Relaxed structures from a DFT study of interstitial Ta in GaN (P63mc)

They can include metastable forms and reference structures, such as a clean host or a free molecule. Learned potentials proposed many of the starting structures, and made any amorphous part.

A periodic cell (Ga150N150Ta, charge +3), relaxed in HSE06:
301
Lattice="15.9242 0 0 -7.9621 13.7908 0 0 0 15.534" pbc="T T T"
Ga 6.422 1.839 0.017
Ga 9.559 1.84 0
Ga 12.699 1.837 0.006
Ga -1.631 4.623 0.017
Ga 4.838 4.633 0.021
Ga 7.986 4.607 0.011
Ga 11.144 4.604 0
Ga -0.02 7.395 0.011
Ga 3.21 7.401 0.017
Ga 6.39 7.371 0.011
Ga -1.593 10.114 -0.001
Ga 1.593 10.124 -0.001
Ga 4.78 10.117 0
Ga 7.966 10.108 0
Ga -6.366 12.826 0.017
Ga -3.161 12.835 0.011
Ga 6.347 12.838 0.006
Ga 0.009 12.868 -0.001
Ga 3.375 1.765 0.149
Ga 1.623 4.799 0.149
Ga -0.171 1.741 0.158
N 9.557 1.842 1.948
N 11.153 4.598 1.947
N -3.181 7.355 1.944
N 9.558 7.358 1.946
N -4.776 10.117 1.944
N -1.592 10.114 1.946
N 1.594 10.115 1.948
N 4.781 10.115 1.948
N 7.966 10.119 1.947
N 0.002 12.873 1.948
N 3.186 12.873 1.947
N -0.01 1.834 2.027
N 3.207 1.842 2.02
N 6.373 1.841 1.963
N 12.74 1.839 1.952
N -1.582 4.595 1.951
N 1.605 4.615 2.02
N 4.785 4.602 1.965
N 7.967 4.6 1.957
N 0.005 7.357 1.956
N 3.188 7.358 1.963
N 6.375 7.359 1.957
N -6.366 12.882 1.951
N -3.182 12.876 1.956
N 6.37 12.873 1.952
Ga 1.6 0.905 2.631
Ga 4.818 0.901 2.645
Ga 7.976 0.916 2.593
Ga 11.14 0.916 2.591
Ga 14.294 0.898 2.637
Ga -0.009 3.692 2.631
Ga 3.215 3.695 2.641
Ga 6.385 3.682 2.605
Ga 9.56 3.678 2.591
Ga 12.733 3.677 2.594
Ga -1.596 6.446 2.593
Ga 4.788 6.448 2.605
Ga 7.97 6.441 2.593
Ga 11.147 6.439 2.586
Ga 1.596 6.481 2.645
Ga -3.184 9.195 2.585
Ga 0.001 9.207 2.59
Ga 3.188 9.208 2.593
Ga 6.373 9.199 2.591
Ga 9.557 9.194 2.586
Ga -4.77 11.945 2.593
Ga -1.581 11.947 2.59
Ga 4.771 11.948 2.591
Ga 7.958 11.948 2.594
Ga 1.595 11.954 2.588
N 7.966 0.919 4.539
N 11.145 0.919 4.538
N 9.555 3.677 4.539
N 12.739 3.678 4.538
N -1.594 6.438 4.537
N 7.963 6.437 4.541
N 11.146 6.437 4.534
N -3.185 9.195 4.533
N 0.001 9.198 4.536
N 3.186 9.198 4.539
N 6.369 9.195 4.539
N 9.555 9.194 4.534
N -4.777 11.951 4.537
N -1.589 11.952 4.536
N 1.593 11.953 4.537
N 4.776 11.952 4.538
N 7.962 11.953 4.538
N 1.599 0.921 4.567
N 4.783 0.919 4.577
N 14.324 0.915 4.564
N 0.004 3.683 4.567
N 3.188 3.68 4.579
N 6.368 3.681 4.554
N 1.594 6.442 4.577
N 4.779 6.434 4.554
Ga -0.008 1.835 5.182
Ga 3.191 1.839 5.205
Ga 6.388 1.842 5.184
Ga 9.557 1.84 5.176
Ga 12.726 1.841 5.182
Ga -1.606 4.606 5.178
Ga 1.595 4.603 5.205
Ga 4.787 4.603 5.201
Ga 7.969 4.602 5.178
Ga 11.143 4.602 5.172
Ga -3.192 7.359 5.17
Ga -0.012 7.369 5.177
Ga 3.197 7.37 5.184
Ga 6.377 7.36 5.178
Ga 9.556 7.356 5.174
Ga -4.778 10.106 5.17
Ga -1.594 10.113 5.171
Ga 1.593 10.118 5.175
Ga 4.779 10.115 5.176
Ga 7.963 10.108 5.172
Ga -6.369 12.856 5.178
Ga -3.18 12.855 5.177
Ga 0.004 12.87 5.175
Ga 3.183 12.871 5.175
Ga 6.364 12.859 5.182
N -0.011 1.833 7.13
N 6.382 1.842 7.13
N 9.554 1.84 7.127
N 12.73 1.84 7.127
N -1.607 4.603 7.126
N 7.961 4.599 7.13
N 11.139 4.6 7.122
N -3.192 7.357 7.121
N -0.012 7.365 7.121
N 3.193 7.365 7.13
N 6.37 7.354 7.13
N 9.552 7.354 7.125
N -4.78 10.107 7.121
N -1.596 10.112 7.121
N 1.592 10.114 7.126
N 4.777 10.114 7.127
N 7.96 10.106 7.122
N -6.372 12.857 7.126
N -3.183 12.857 7.121
N 0 12.871 7.126
N 3.183 12.871 7.126
N 6.365 12.864 7.127
N 3.186 1.841 7.177
N 1.595 4.597 7.177
N 4.772 4.594 7.171
Ga 1.572 0.896 7.734
Ga 4.809 0.896 7.731
Ga 14.31 0.907 7.748
Ga -0.031 3.672 7.734
Ga 1.588 6.476 7.731
Ga 7.973 0.914 7.762
Ga 11.14 0.916 7.761
Ga 3.189 3.68 7.778
Ga 6.386 3.674 7.763
Ga 9.553 3.677 7.759
Ga 12.72 3.676 7.751
Ga -1.603 6.447 7.75
Ga 7.964 6.437 7.763
Ga 11.142 6.437 7.758
Ga 4.781 6.452 7.763
Ga -3.187 9.193 7.755
Ga -0.003 9.205 7.756
Ga 3.185 9.207 7.762
Ga 6.368 9.194 7.759
Ga 9.553 9.19 7.758
Ga -4.773 11.938 7.75
Ga -1.585 11.944 7.756
Ga 4.77 11.949 7.761
Ga 7.951 11.937 7.751
Ga 1.593 11.953 7.759
N 1.566 0.886 9.697
N 4.82 0.885 9.68
N 7.967 0.916 9.717
N 11.141 0.916 9.714
N 14.31 0.908 9.701
N -0.043 3.673 9.697
N 6.379 3.67 9.722
N 9.549 3.674 9.713
N 12.715 3.672 9.704
N -1.6 6.448 9.705
N 4.775 6.449 9.722
N 7.957 6.434 9.719
N 11.142 6.435 9.713
N 1.584 6.491 9.68
N -3.186 9.194 9.709
N -0.003 9.206 9.709
N 3.184 9.201 9.717
N 6.364 9.192 9.713
N 9.551 9.191 9.713
N -4.771 11.941 9.705
N -1.584 11.944 9.709
N 4.77 11.949 9.714
N 7.944 11.935 9.704
N 1.592 11.953 9.713
N 3.173 3.671 9.899
Ga 3.206 1.726 10.195
Ga 1.505 4.672 10.195
Ga -0.032 1.821 10.288
Ga 6.388 1.83 10.347
Ga 9.556 1.838 10.348
Ga 12.723 1.836 10.34
Ga -1.649 4.617 10.303
Ga 4.85 4.64 10.33
Ga 11.131 4.6 10.345
Ga -3.199 7.362 10.344
Ga -0.021 7.384 10.336
Ga 3.186 7.376 10.347
Ga 9.552 7.354 10.348
Ga -4.779 10.099 10.344
Ga -1.596 10.112 10.343
Ga 1.59 10.12 10.346
Ga 4.777 10.116 10.348
Ga 7.956 10.099 10.345
Ga -6.381 12.814 10.303
Ga -3.171 12.839 10.336
Ga 0.005 12.867 10.346
Ga 3.181 12.87 10.347
Ga 6.358 12.859 10.34
Ga 7.977 4.6 10.353
Ga 6.38 7.367 10.353
N 3.224 1.683 12.177
N 1.477 4.709 12.177
N -0.033 1.82 12.262
N 6.374 1.841 12.307
N 9.553 1.842 12.302
N 12.729 1.841 12.301
N -1.674 4.631 12.27
N 4.815 4.62 12.347
N 7.965 4.599 12.307
N 11.129 4.601 12.3
N -3.198 7.361 12.299
N -0.023 7.379 12.296
N 3.188 7.359 12.307
N 6.372 7.358 12.307
N 9.55 7.353 12.302
N -4.779 10.1 12.299
N -1.599 10.11 12.298
N 1.591 10.115 12.302
N 4.779 10.112 12.302
N 7.956 10.096 12.3
N -6.381 12.784 12.27
N -3.176 12.84 12.296
N 0 12.87 12.302
N 3.183 12.871 12.301
N 6.366 12.862 12.301
Ta 3.076 3.615 12.508
Ga 1.555 0.787 12.777
Ga -0.134 3.712 12.777
Ga 4.849 0.852 12.936
Ga 7.98 0.911 12.939
Ga 11.136 0.913 12.936
Ga 14.292 0.897 12.925
Ga 9.553 3.676 12.943
Ga 12.691 3.673 12.938
Ga 7.965 6.438 12.945
Ga 11.138 6.438 12.937
Ga -1.615 6.467 12.935
Ga 1.569 6.533 12.936
Ga -3.188 9.193 12.937
Ga -0.008 9.218 12.938
Ga 3.186 9.214 12.939
Ga 6.367 9.194 12.943
Ga 9.552 9.186 12.937
Ga -4.762 11.918 12.935
Ga -1.576 11.934 12.938
Ga 4.766 11.946 12.936
Ga 7.933 11.913 12.938
Ga 1.594 11.954 12.938
Ga 6.417 3.668 12.972
Ga 4.793 6.482 12.972
Ga 1.605 2.766 14.248
N 4.831 0.893 14.887
N 7.976 0.915 14.891
N 11.139 0.916 14.888
N 14.287 0.894 14.888
N 1.596 0.956 14.914
N 0.033 3.663 14.914
N 3.236 3.708 14.875
N 6.387 3.675 14.912
N 9.562 3.677 14.895
N 12.75 3.674 14.892
N -1.582 6.433 14.889
N 7.965 6.438 14.897
N 11.151 6.436 14.89
N 1.596 6.497 14.887
N 4.783 6.453 14.912
N -3.182 9.196 14.89
N 0 9.206 14.89
N 3.187 9.209 14.891
N 6.373 9.202 14.895
N 9.556 9.198 14.89
N -1.582 11.947 14.89
N 4.769 11.948 14.888
N -4.774 11.963 14.889
N 1.594 11.953 14.89
N 7.964 11.964 14.892
Ga -3.192 7.361 15.53
Ga 9.559 7.358 15.531
Ga -4.776 10.105 15.53
Ga 3.18 12.869 15.532

A periodic cell (Ga150N150Ta, charge +2, net moment 1 μB), relaxed in HSE06:
301
Lattice="15.9242 0 0 -7.9621 13.7908 0 0 0 15.534" pbc="T T T"
Ga 6.409 1.838 0.016
Ga 12.719 1.837 -0.001
Ga -1.599 4.611 0.001
Ga 4.828 4.626 0.045
Ga 7.982 4.604 0.011
Ga -0.011 7.388 0.006
Ga 3.204 7.39 0.016
Ga 6.386 7.369 0.011
Ga -3.162 12.846 0.006
Ga -6.361 12.859 0.001
Ga 6.358 12.855 -0.001
Ga -0.102 1.78 0.103
Ga 3.364 1.772 0.202
Ga 1.624 4.786 0.202
N 9.559 1.841 1.947
N 12.742 1.839 1.947
N -1.581 4.594 1.944
N 11.154 4.599 1.945
N -3.181 7.355 1.942
N 9.559 7.358 1.946
N -4.775 10.117 1.942
N -1.592 10.114 1.946
N 1.595 10.116 1.948
N 4.782 10.116 1.947
N 7.967 10.118 1.945
N -6.366 12.883 1.944
N 0.004 12.873 1.948
N 3.188 12.873 1.946
N 6.371 12.874 1.947
N -0.002 1.838 2.004
N 6.374 1.84 1.967
N 4.8 4.611 1.996
N 7.97 4.599 1.959
N 0.005 7.361 1.956
N 3.188 7.358 1.967
N 6.376 7.361 1.959
N -3.178 12.873 1.956
N 3.209 1.82 2.077
N 1.588 4.628 2.077
Ga 1.592 0.904 2.638
Ga 7.976 0.917 2.59
Ga 11.145 0.918 2.586
Ga 14.308 0.906 2.614
Ga -0.014 3.686 2.638
Ga 3.214 3.694 2.637
Ga 6.388 3.682 2.614
Ga 9.563 3.678 2.588
Ga 12.737 3.678 2.584
Ga -1.594 6.443 2.585
Ga 4.79 6.45 2.614
Ga 7.97 6.44 2.591
Ga 11.149 6.438 2.583
Ga -3.184 9.195 2.581
Ga 0 9.207 2.587
Ga 3.189 9.208 2.59
Ga 6.374 9.201 2.588
Ga 9.558 9.195 2.583
Ga -4.772 11.948 2.585
Ga -1.581 11.946 2.586
Ga 1.596 11.955 2.586
Ga 4.775 11.951 2.586
Ga 7.961 11.95 2.584
Ga 4.821 0.894 2.659
Ga 1.592 6.487 2.659
N 7.969 0.917 4.537
N 11.146 0.918 4.535
N 14.323 0.914 4.548
N 9.556 3.677 4.537
N 12.737 3.677 4.532
N -1.596 6.438 4.532
N 7.964 6.437 4.54
N 11.146 6.437 4.533
N -3.185 9.194 4.531
N 0.001 9.2 4.534
N 3.186 9.201 4.537
N 6.369 9.196 4.537
N 9.555 9.193 4.533
N -4.777 11.948 4.532
N -1.587 11.95 4.534
N 1.594 11.953 4.536
N 4.776 11.952 4.535
N 7.961 11.951 4.532
N 1.593 0.916 4.575
N 4.789 0.913 4.59
N -0.003 3.68 4.575
N 3.189 3.68 4.585
N 6.372 3.68 4.564
N 1.593 6.449 4.59
N 4.78 6.437 4.564
Ga -0.014 1.831 5.179
Ga 3.19 1.839 5.201
Ga 6.392 1.84 5.185
Ga 9.558 1.839 5.175
Ga 12.729 1.84 5.174
Ga -1.609 4.606 5.175
Ga 1.594 4.602 5.201
Ga 4.784 4.601 5.204
Ga 7.971 4.602 5.178
Ga 11.144 4.6 5.169
Ga -3.191 7.358 5.169
Ga -0.017 7.371 5.177
Ga 3.197 7.374 5.185
Ga 6.379 7.361 5.178
Ga 9.556 7.356 5.173
Ga -4.778 10.107 5.169
Ga -1.594 10.113 5.17
Ga 1.593 10.118 5.174
Ga 4.779 10.117 5.175
Ga 7.963 10.109 5.169
Ga -3.18 12.849 5.177
Ga -6.37 12.853 5.175
Ga 0.004 12.87 5.174
Ga 3.184 12.871 5.173
Ga 6.366 12.862 5.174
N -0.018 1.829 7.12
N 6.386 1.839 7.126
N 9.554 1.839 7.126
N 12.729 1.839 7.121
N -1.614 4.606 7.119
N 7.963 4.6 7.129
N 11.138 4.599 7.12
N -3.193 7.356 7.12
N -0.019 7.367 7.118
N 3.193 7.369 7.126
N 6.373 7.355 7.129
N 9.551 7.353 7.125
N -4.781 10.106 7.12
N -1.597 10.111 7.12
N 1.591 10.114 7.125
N 4.777 10.113 7.126
N 7.959 10.104 7.12
N -6.373 12.849 7.119
N -3.184 12.85 7.118
N -0.001 12.87 7.125
N 3.183 12.87 7.124
N 6.364 12.863 7.121
N 3.183 1.839 7.174
N 1.591 4.596 7.174
N 4.767 4.592 7.179
Ga 1.564 0.891 7.723
Ga 4.811 0.893 7.72
Ga 14.308 0.906 7.747
Ga -0.039 3.667 7.723
Ga 1.586 6.478 7.72
Ga 7.973 0.913 7.765
Ga 11.141 0.916 7.76
Ga 3.179 3.675 7.785
Ga 6.388 3.67 7.756
Ga 9.554 3.676 7.76
Ga 12.72 3.675 7.751
Ga -1.604 6.445 7.753
Ga 7.964 6.437 7.765
Ga 11.142 6.436 7.758
Ga 4.779 6.456 7.756
Ga -3.188 9.192 7.756
Ga -0.005 9.204 7.759
Ga 3.184 9.207 7.765
Ga 6.367 9.194 7.76
Ga 9.552 9.19 7.758
Ga -4.775 11.937 7.753
Ga -1.587 11.943 7.759
Ga 4.771 11.949 7.76
Ga 7.95 11.937 7.751
Ga 1.592 11.952 7.76
N 1.547 0.872 9.668
N 4.833 0.874 9.656
N 7.967 0.915 9.718
N 11.138 0.915 9.713
N 14.304 0.904 9.697
N -0.064 3.662 9.668
N 6.387 3.665 9.71
N 9.549 3.673 9.713
N 12.71 3.67 9.702
N -1.6 6.445 9.707
N 7.956 6.432 9.721
N 11.141 6.434 9.713
N 1.581 6.507 9.656
N 4.775 6.458 9.71
N -3.187 9.193 9.71
N -0.005 9.208 9.709
N 3.183 9.201 9.718
N 6.362 9.192 9.713
N 9.549 9.19 9.713
N -4.774 11.941 9.707
N -1.583 11.941 9.709
N 4.769 11.947 9.713
N 7.94 11.931 9.702
N 1.591 11.952 9.712
N 3.158 3.662 9.918
Ga 3.201 1.678 10.194
Ga 1.461 4.691 10.194
Ga -0.033 1.82 10.289
Ga 6.38 1.826 10.348
Ga 12.723 1.834 10.342
Ga -1.648 4.609 10.31
Ga 4.862 4.646 10.294
Ga 11.131 4.598 10.347
Ga -3.197 7.359 10.346
Ga -0.02 7.384 10.342
Ga 3.178 7.371 10.348
Ga -4.78 10.101 10.346
Ga -1.597 10.111 10.347
Ga 1.589 10.119 10.348
Ga 7.955 10.099 10.347
Ga -6.388 12.817 10.31
Ga -3.17 12.84 10.342
Ga 0.003 12.866 10.348
Ga 3.18 12.869 10.347
Ga 6.357 12.86 10.342
Ga 9.554 1.836 10.351
Ga 7.977 4.597 10.356
Ga 6.377 7.368 10.356
Ga 9.551 7.354 10.35
Ga 4.774 10.115 10.351
N 3.215 1.606 12.113
N 1.406 4.74 12.113
N -0.034 1.819 12.252
N 6.365 1.835 12.307
N 9.55 1.839 12.305
N 12.727 1.837 12.3
Ta 3.147 3.656 12.32
N -1.676 4.622 12.273
N 4.863 4.647 12.309
N 7.968 4.595 12.31
N 11.128 4.599 12.301
N -3.199 7.359 12.3
N -0.025 7.387 12.299
N 3.179 7.353 12.307
N 6.371 7.362 12.31
N 9.548 7.352 12.303
N -4.781 10.1 12.3
N -1.598 10.11 12.3
N 1.59 10.115 12.303
N 4.775 10.11 12.305
N 7.954 10.096 12.301
N -6.39 12.787 12.273
N -3.17 12.834 12.299
N 0 12.869 12.303
N 3.182 12.87 12.301
N 6.362 12.862 12.3
Ga 1.573 0.809 12.785
Ga -0.105 3.717 12.785
Ga 4.804 0.865 12.933
Ga 7.969 0.911 12.939
Ga 11.137 0.913 12.936
Ga 14.305 0.904 12.923
Ga 9.554 3.674 12.944
Ga 12.697 3.671 12.936
Ga 7.962 6.436 12.945
Ga 11.139 6.437 12.937
Ga -1.61 6.458 12.93
Ga 1.558 6.487 12.933
Ga -3.188 9.193 12.936
Ga -0.008 9.214 12.94
Ga 3.181 9.205 12.939
Ga 6.366 9.196 12.944
Ga 9.551 9.187 12.937
Ga -4.767 11.926 12.93
Ga -1.579 11.935 12.94
Ga 4.766 11.947 12.936
Ga 7.935 11.919 12.936
Ga 1.594 11.953 12.938
Ga 6.416 3.661 12.973
Ga 4.786 6.484 12.973
Ga 1.771 2.862 14.17
N 4.817 0.902 14.896
N 7.974 0.918 14.893
N 11.146 0.918 14.889
N 14.313 0.909 14.887
N 1.618 0.99 14.902
N 0.073 3.665 14.902
N 6.382 3.678 14.915
N 9.564 3.678 14.897
N 12.758 3.675 14.89
N -1.579 6.433 14.887
N 4.783 6.447 14.915
N 7.965 6.438 14.898
N 11.151 6.436 14.89
N 1.597 6.479 14.896
N -3.182 9.196 14.89
N 0.002 9.206 14.893
N 3.189 9.205 14.893
N 6.374 9.202 14.897
N 9.557 9.198 14.89
N -1.581 11.948 14.893
N -4.773 11.966 14.887
N 1.596 11.955 14.89
N 4.776 11.952 14.889
N 7.969 11.969 14.89
N 3.203 3.688 15.162
Ga 9.562 1.84 15.532
Ga 11.152 4.602 15.531
Ga -3.187 7.358 15.526
Ga 9.56 7.358 15.53
Ga -4.776 10.111 15.526
Ga -1.592 10.114 15.531
Ga 1.595 10.123 15.532
Ga 4.782 10.119 15.532
Ga 7.969 10.116 15.531
Ga 0.009 12.869 15.532
Ga 3.184 12.871 15.53

A periodic cell (Ga150N150Ta, charge +3), relaxed in DD-r2SCAN (18.4% exact exchange):
301
Lattice="15.8551 0 0 -7.9275 13.7309 0 0 0 15.4707" pbc="T T T"
Ga 6.393 1.831 0.021
Ga 9.517 1.832 0.004
Ga 12.644 1.829 0.009
Ga -1.622 4.603 0.02
Ga 4.816 4.612 0.026
Ga 7.95 4.587 0.015
Ga 11.096 4.584 0.004
Ga -3.178 7.329 0
Ga 6.361 7.339 0.015
Ga 9.517 7.327 0.001
Ga -0.02 7.363 0.015
Ga 3.196 7.369 0.021
Ga -4.756 10.061 0
Ga -1.586 10.07 0.003
Ga 1.586 10.08 0.003
Ga 4.759 10.074 0.004
Ga 7.931 10.065 0.004
Ga -6.339 12.772 0.02
Ga -3.147 12.78 0.015
Ga 0.009 12.812 0.003
Ga 3.166 12.813 0.002
Ga 6.319 12.783 0.009
Ga -0.169 1.734 0.16
Ga 3.36 1.758 0.156
Ga 1.616 4.779 0.156
N 9.515 1.834 1.944
N 12.685 1.831 1.947
N -1.575 4.575 1.946
N 11.104 4.578 1.943
N -3.168 7.323 1.939
N 9.516 7.326 1.941
N -4.755 10.073 1.939
N -1.586 10.07 1.942
N 1.587 10.071 1.943
N 4.76 10.071 1.944
N 7.931 10.075 1.942
N -6.339 12.827 1.946
N 0.002 12.817 1.943
N 3.172 12.817 1.942
N 6.342 12.818 1.947
N -0.01 1.826 2.022
N 3.192 1.833 2.018
N 6.345 1.833 1.958
N 1.598 4.596 2.018
N 4.764 4.582 1.962
N 7.932 4.58 1.953
N 0.005 7.325 1.952
N 3.173 7.326 1.958
N 6.346 7.327 1.953
N -3.168 12.82 1.952
Ga 1.593 0.902 2.626
Ga 4.797 0.897 2.639
Ga 7.941 0.912 2.586
Ga 11.092 0.913 2.584
Ga 14.232 0.895 2.63
Ga -0.009 3.676 2.626
Ga 3.2 3.679 2.636
Ga 6.357 3.666 2.599
Ga 9.518 3.663 2.584
Ga 12.678 3.661 2.587
Ga -1.589 6.418 2.586
Ga 4.767 6.42 2.599
Ga 7.935 6.413 2.586
Ga 11.099 6.411 2.579
Ga 1.589 6.454 2.639
Ga -3.17 9.155 2.578
Ga 0.001 9.167 2.583
Ga 3.174 9.168 2.586
Ga 6.345 9.159 2.584
Ga 9.515 9.154 2.579
Ga -4.75 11.893 2.586
Ga -1.575 11.896 2.583
Ga 1.588 11.902 2.581
Ga 4.75 11.897 2.584
Ga 7.923 11.896 2.587
N 7.931 0.915 4.524
N 11.097 0.915 4.522
N 14.261 0.912 4.549
N 6.34 3.665 4.54
N 9.513 3.662 4.524
N 12.684 3.662 4.523
N -1.587 6.41 4.522
N 4.758 6.406 4.54
N 7.929 6.409 4.526
N 11.098 6.409 4.519
N -3.171 9.155 4.517
N 0.001 9.158 4.52
N 3.172 9.158 4.524
N 6.341 9.155 4.524
N 9.513 9.154 4.519
N -4.757 11.899 4.522
N -1.582 11.9 4.52
N 1.586 11.901 4.521
N 4.755 11.9 4.522
N 7.927 11.901 4.523
N 1.591 0.917 4.554
N 4.762 0.915 4.563
N 0.003 3.667 4.554
N 3.174 3.664 4.566
N 1.587 6.414 4.563
Ga -0.009 1.827 5.166
Ga 3.177 1.831 5.189
Ga 6.36 1.834 5.167
Ga 9.515 1.832 5.159
Ga 12.67 1.833 5.164
Ga -1.599 4.586 5.161
Ga 1.588 4.583 5.189
Ga 4.766 4.583 5.186
Ga 7.934 4.582 5.161
Ga 11.094 4.582 5.154
Ga -3.178 7.327 5.153
Ga -0.013 7.337 5.16
Ga 3.182 7.339 5.167
Ga 6.349 7.328 5.161
Ga 9.514 7.325 5.156
Ga -4.758 10.063 5.153
Ga -1.587 10.069 5.153
Ga 1.586 10.074 5.157
Ga 4.758 10.072 5.159
Ga 7.928 10.064 5.154
Ga -6.342 12.8 5.161
Ga -3.166 12.799 5.16
Ga 0.003 12.815 5.157
Ga 3.169 12.815 5.158
Ga 6.337 12.804 5.164
N -0.011 1.825 7.105
N 6.354 1.834 7.104
N 9.513 1.832 7.101
N 12.674 1.832 7.101
N -1.601 4.584 7.101
N 4.75 4.574 7.147
N 7.926 4.579 7.104
N 11.09 4.58 7.096
N -3.178 7.325 7.095
N -0.013 7.333 7.095
N 3.179 7.333 7.104
N 6.343 7.322 7.104
N 9.51 7.322 7.1
N -4.76 10.063 7.095
N -1.589 10.068 7.095
N 1.584 10.071 7.1
N 4.756 10.07 7.101
N 7.926 10.062 7.096
N -6.345 12.801 7.101
N -3.17 12.801 7.095
N 0 12.815 7.1
N 3.169 12.816 7.1
N 6.337 12.808 7.101
N 3.172 1.834 7.153
N 1.587 4.578 7.153
Ga 1.564 0.892 7.706
Ga 4.789 0.892 7.703
Ga 7.938 0.91 7.735
Ga 11.091 0.912 7.733
Ga 14.247 0.903 7.72
Ga -0.032 3.656 7.706
Ga 6.358 3.658 7.735
Ga 9.512 3.661 7.731
Ga 12.664 3.661 7.723
Ga -1.597 6.42 7.723
Ga 1.581 6.449 7.703
Ga 4.76 6.425 7.735
Ga 7.929 6.41 7.735
Ga 11.093 6.409 7.73
Ga 9.511 9.15 7.73
Ga -3.174 9.153 7.727
Ga -0.004 9.166 7.729
Ga 3.171 9.167 7.735
Ga 6.34 9.154 7.731
Ga -4.753 11.886 7.723
Ga -1.578 11.893 7.729
Ga 1.585 11.901 7.731
Ga 4.749 11.897 7.733
Ga 7.916 11.885 7.723
Ga 3.174 3.665 7.753
N 4.801 0.881 9.643
N 1.577 6.465 9.643
N 1.558 0.881 9.661
N 7.932 0.912 9.68
N 11.092 0.912 9.678
N 14.247 0.904 9.665
N -0.044 3.656 9.661
N 6.352 3.654 9.686
N 9.508 3.658 9.676
N 12.659 3.656 9.668
N -1.593 6.42 9.67
N 4.754 6.421 9.686
N 7.922 6.406 9.682
N 11.093 6.407 9.676
N -3.173 9.154 9.673
N -0.003 9.167 9.673
N 3.17 9.161 9.68
N 6.336 9.152 9.676
N 9.509 9.151 9.676
N -4.75 11.889 9.67
N -1.577 11.892 9.673
N 1.585 11.901 9.676
N 4.749 11.898 9.678
N 7.909 11.883 9.668
N 3.158 3.655 9.867
Ga 3.192 1.715 10.156
Ga 1.494 4.654 10.156
Ga -0.033 1.813 10.25
Ga 6.361 1.822 10.308
Ga 9.514 1.83 10.309
Ga 12.667 1.828 10.302
Ga -1.642 4.597 10.266
Ga 4.831 4.621 10.292
Ga 7.943 4.58 10.315
Ga 11.082 4.58 10.307
Ga -3.185 7.33 10.305
Ga 3.172 7.345 10.308
Ga 6.352 7.336 10.315
Ga 9.51 7.323 10.31
Ga -0.022 7.353 10.299
Ga -4.759 10.055 10.305
Ga -1.589 10.068 10.305
Ga 1.583 10.077 10.308
Ga 4.756 10.072 10.309
Ga 7.921 10.055 10.307
Ga -6.354 12.758 10.266
Ga -3.157 12.783 10.299
Ga 0.004 12.811 10.308
Ga 3.166 12.814 10.308
Ga 6.33 12.804 10.302
N 3.211 1.668 12.127
N 1.464 4.694 12.127
N -0.033 1.813 12.215
N -1.666 4.611 12.225
N -0.024 7.349 12.25
N -6.354 12.73 12.225
N -3.162 12.784 12.25
N 6.346 1.833 12.26
N 9.512 1.834 12.255
N 12.673 1.833 12.254
N 4.797 4.602 12.298
N 7.93 4.579 12.26
N 11.08 4.581 12.254
N -3.184 7.329 12.252
N 3.174 7.327 12.26
N 6.344 7.326 12.26
N 9.508 7.321 12.255
N -4.759 10.056 12.252
N -1.592 10.067 12.251
N 1.583 10.071 12.255
N 4.758 10.068 12.255
N 7.921 10.053 12.254
N 0 12.814 12.255
N 3.169 12.815 12.254
N 6.338 12.807 12.254
Ta 3.059 3.598 12.451
Ga 1.548 0.785 12.732
Ga -0.133 3.696 12.732
Ga 4.828 0.847 12.888
Ga 7.945 0.907 12.89
Ga 11.087 0.909 12.887
Ga 14.23 0.894 12.877
Ga 6.389 3.653 12.923
Ga 9.511 3.66 12.894
Ga 12.636 3.657 12.889
Ga -1.608 6.439 12.886
Ga 7.93 6.41 12.896
Ga 11.089 6.411 12.888
Ga 1.561 6.506 12.888
Ga 4.772 6.454 12.923
Ga 9.51 9.146 12.888
Ga -3.174 9.153 12.887
Ga -0.008 9.179 12.889
Ga 3.172 9.175 12.89
Ga 6.339 9.155 12.894
Ga -4.742 11.866 12.886
Ga -1.569 11.882 12.889
Ga 1.587 11.902 12.889
Ga 4.745 11.895 12.887
Ga 7.899 11.862 12.889
Ga 1.603 2.757 14.196
N 4.809 0.889 14.83
N 7.941 0.911 14.833
N 11.09 0.912 14.831
N 14.226 0.891 14.831
N 3.218 3.689 14.831
N 9.52 3.662 14.838
N 12.695 3.658 14.834
N -1.575 6.405 14.832
N 7.93 6.41 14.839
N 11.102 6.408 14.833
N 1.588 6.468 14.83
N -3.169 9.156 14.832
N 0 9.167 14.833
N 3.173 9.169 14.833
N 6.345 9.162 14.838
N 9.514 9.158 14.833
N -4.754 11.912 14.832
N -1.576 11.895 14.833
N 1.587 11.902 14.832
N 4.749 11.896 14.831
N 7.929 11.913 14.834
N 1.589 0.954 14.857
N 0.034 3.647 14.857
N 6.358 3.659 14.855
N 4.761 6.424 14.855
